Relaxed structures: Im-3m Fe(110) on P3121 Te(10-10)

9 cells of Fe(110) on 2 of Te(10-10), with [1-1-1] along [1-21-3]; the film is strained by +4.3% and −1.8% in the plane and −1.4% along its normal. The learned potential PET-MAD placed the film on the substrate, for up to three pairs of terminations. DFT then relaxed up to 6 Å on each side of the interface, with the rest of the substrate held and the rest of the film rigid, and the same atoms of each slab alone.

The interface (Fe54Te36), relaxed in r2SCAN+rVV10:
90
Lattice="4.4666 5.9503 0 -4.4666 5.9503 0 0 0 48" pbc="T T F"
Te -1.718 5.838 7.168
Te 2.749 5.838 7.168
Te 1.069 1.902 8.081
Te 1.069 7.852 8.081
Te -1.65 3.876 9.193
Te 2.817 3.876 9.193
Te -3.894 5.936 11.089
Te 0.573 5.936 11.089
Te -1.185 1.983 12.102
Te -1.185 7.934 12.102
Te 0.592 3.967 13.128
Te 0.592 9.917 13.128
Te -1.641 5.95 14.944
Te 2.826 5.95 14.944
Te 1.048 1.983 15.97
Te 1.048 7.934 15.97
Te -1.641 3.967 16.996
Te 2.826 3.967 16.996
Te -3.874 5.95 18.812
Te 0.592 5.95 18.812
Te -1.185 1.983 19.838
Te -1.185 7.934 19.838
Te 0.592 3.967 20.865
Te 0.592 9.917 20.865
Te -1.641 5.95 22.681
Te 2.826 5.95 22.681
Te 1.048 1.983 23.707
Te 1.048 7.934 23.707
Te 3.162 4.324 24.806
Te -1.277 4.358 24.835
Te 0.353 0.689 25.988
Te 0.375 6.639 25.969
Te -0.268 10.555 28.683
Te 0.838 3.742 28.843
Te -1.877 6.904 28.824
Te 2.044 8.218 28.772
Fe 0.062 0.278 30.745
Fe -0.91 2.954 30.797
Fe 2.9 4.293 30.84
Fe -0.334 7.522 30.82
Fe 1.037 9.559 30.804
Fe 1.545 2.243 30.857
Fe -1.897 5.506 30.926
Fe 2.078 6.848 30.895
Fe 0.505 4.997 30.969
Fe -0.442 1.585 32.839
Fe -2.43 6.888 32.848
Fe 1.542 8.227 32.847
Fe -0.94 8.873 32.847
Fe 0.53 10.855 32.832
Fe 1.039 3.568 32.859
Fe -1.442 4.237 32.885
Fe 2.527 5.566 32.89
Fe 0.048 6.246 32.91
Fe 0.041 0.275 34.866
Fe 1.534 2.254 34.864
Fe -0.944 2.912 34.873
Fe 3.02 4.236 34.872
Fe 0.54 4.898 34.881
Fe -1.941 5.567 34.876
Fe 2.028 6.891 34.874
Fe -0.452 7.56 34.878
Fe 1.039 9.535 34.86
Fe -0.453 1.597 36.881
Fe 1.036 3.58 36.881
Fe -1.446 4.241 36.881
Fe 2.525 5.564 36.881
Fe 0.043 6.225 36.881
Fe -2.438 6.886 36.881
Fe 1.532 8.208 36.881
Fe -0.949 8.869 36.881
Fe 0.539 10.853 36.881
Fe 0.043 0.274 38.871
Fe 1.532 2.258 38.871
Fe -0.949 2.919 38.871
Fe 3.021 4.241 38.871
Fe 0.54 4.902 38.871
Fe -1.942 5.564 38.871
Fe 2.028 6.886 38.871
Fe -0.453 7.547 38.871
Fe 1.036 9.53 38.871
Fe -0.453 1.597 40.862
Fe 1.036 3.58 40.862
Fe -1.446 4.241 40.862
Fe 2.525 5.564 40.862
Fe 0.043 6.225 40.862
Fe -2.438 6.886 40.862
Fe 1.532 8.208 40.862
Fe -0.949 8.869 40.862
Fe 0.539 10.853 40.862

The strained slab of Im-3m Fe(110) alone (Fe54), relaxed in r2SCAN+rVV10:
54
Lattice="4.4666 5.9503 0 -4.4666 5.9503 0 0 0 23.04" pbc="T T F"
Fe 0.04 0.268 6.532
Fe 1.528 2.251 6.532
Fe -0.953 2.912 6.532
Fe 3.017 4.235 6.532
Fe 0.536 4.896 6.532
Fe -1.946 5.557 6.532
Fe 2.025 6.879 6.532
Fe -0.457 7.54 6.532
Fe 1.032 9.524 6.532
Fe -0.457 1.59 8.512
Fe 1.032 3.573 8.512
Fe -1.449 4.235 8.512
Fe 2.521 5.557 8.512
Fe 0.04 6.218 8.512
Fe -2.442 6.879 8.512
Fe 1.528 8.201 8.512
Fe -0.953 8.863 8.512
Fe 0.536 10.846 8.512
Fe 0.04 0.268 10.517
Fe 1.528 2.251 10.517
Fe -0.953 2.912 10.517
Fe 3.017 4.235 10.517
Fe 0.536 4.896 10.517
Fe -1.946 5.557 10.517
Fe 2.025 6.879 10.517
Fe -0.457 7.54 10.517
Fe 1.032 9.524 10.517
Fe -0.457 1.59 12.515
Fe 1.032 3.574 12.515
Fe -1.449 4.235 12.515
Fe 2.521 5.557 12.515
Fe 0.04 6.218 12.515
Fe -2.442 6.879 12.515
Fe 1.528 8.202 12.515
Fe -0.953 8.863 12.515
Fe 0.536 10.846 12.515
Fe 0.04 0.268 14.506
Fe 1.528 2.251 14.506
Fe -0.953 2.912 14.506
Fe 3.017 4.235 14.506
Fe 0.536 4.896 14.506
Fe -1.945 5.557 14.506
Fe 2.025 6.879 14.506
Fe -0.457 7.54 14.506
Fe 1.032 9.524 14.506
Fe -0.457 1.59 16.496
Fe 1.032 3.574 16.496
Fe -1.449 4.235 16.496
Fe 2.521 5.557 16.496
Fe 0.04 6.218 16.496
Fe -2.442 6.879 16.496
Fe 1.528 8.202 16.496
Fe -0.953 8.863 16.496
Fe 0.536 10.846 16.496
